Relaxed structures from a DFT study of perovskite SrTiO3; (111) film at -0.5% biaxial strain

They can include metastable forms, forms that only their symmetry keeps from distorting, and reference structures, such as a clean host or a free molecule. Many lattices were held, and may come from another functional. Learned potentials proposed many of the starting structures, and made any amorphous part.

A crystal, started in the perovskite structure (12 O, 4 Sr and 4 Ti atoms), loosely relaxed in PBEsol while clamped as a (111) film:
20
Lattice="3.8852 3.9074 0.0164 3.8733 -3.8733 0 -0.0119 -0.0341 -7.763" pbc="T T T"
Sr 3.88 0.005 -7.752
O 5.69 1.88 -7.714
O 2.138 1.979 -7.722
O 3.911 -2.031 -5.948
Ti 1.931 -1.936 -5.827
Ti 5.813 -1.92 -5.823
O 2.055 -0.015 -5.841
O 5.776 0.002 -5.717
O 3.917 2.017 -5.613
Sr 3.88 -3.869 -3.879
Sr 3.886 0.021 -3.873
O 5.69 -1.993 -3.84
O 2.138 -1.894 -3.848
O 3.922 1.877 -2.058
O 5.94 0.019 -1.951
Ti 1.94 -1.92 -1.949
Ti 5.816 -1.902 -1.937
O 1.903 0.002 -1.844
O 3.917 -1.857 -1.74
Sr 3.886 -3.853 0.001

A crystal, started in the perovskite structure (12 O, 4 Sr and 4 Ti atoms), relaxed in PBEsol while clamped as a (111) film:
20
Lattice="3.8853 3.9083 0.0153 3.8733 -3.8733 0 -0.012 -0.035 -7.7619" pbc="T T T"
O 5.618 -2.024 -7.724
O 2.076 -1.931 -7.732
O 3.856 1.854 -5.948
Ti 5.749 -1.94 -5.823
O 5.862 -0.014 -5.833
Ti 5.759 1.951 -5.819
O 1.848 -0.032 -5.731
O 3.85 -1.902 -5.619
Sr 3.826 0.002 -3.874
Sr 7.705 0.019 -3.868
O 5.63 1.884 -3.836
O 2.088 1.977 -3.843
O 3.856 -2.019 -2.075
O 1.989 -0.014 -1.959
Ti 5.759 -1.922 -1.946
Ti 5.761 1.969 -1.934
O 5.733 0.003 -1.842
O 3.862 2.007 -1.73
Sr 3.832 0.019 0.005
Sr 7.711 0.037 0.014

A crystal, started in the perovskite structure (SrTiO3), relaxed in r2SCAN+rVV10 while clamped as a (111) film:
{"group": "P-1", "cell": {"a": 5.484, "b": 5.484, "c": 5.506, "alpha": 60.28, "beta": 60.23, "gamma": 60.0}, "sites": [["O", "2i", 0.2375, 0.2625, 0.7562], ["O", "2i", 0.2437, 0.7749, 0.7252], ["O", "2i", 0.2689, 0.7375, 0.2312], ["Sr", "2i", 0.2502, 0.2499, 0.2498], ["Ti", "1a", 0, 0, 0], ["Ti", "1h", 0.5, 0.5, 0.5]]}

A crystal, started in the perovskite structure (SrTiO3), relaxed in LDA while clamped as a (111) film:
{"group": "P-1", "cell": {"a": 5.423, "b": 5.423, "c": 5.437, "alpha": 60.45, "beta": 60.42, "gamma": 60.0}, "sites": [["O", "2i", 0.2324, 0.7834, 0.7167], ["O", "2i", 0.2358, 0.2642, 0.752], ["O", "2i", 0.2815, 0.7305, 0.2186], ["Sr", "2i", 0.2499, 0.2501, 0.2498], ["Ti", "1a", 0, 0, 0], ["Ti", "1h", 0.5, 0.5, 0.5]]}
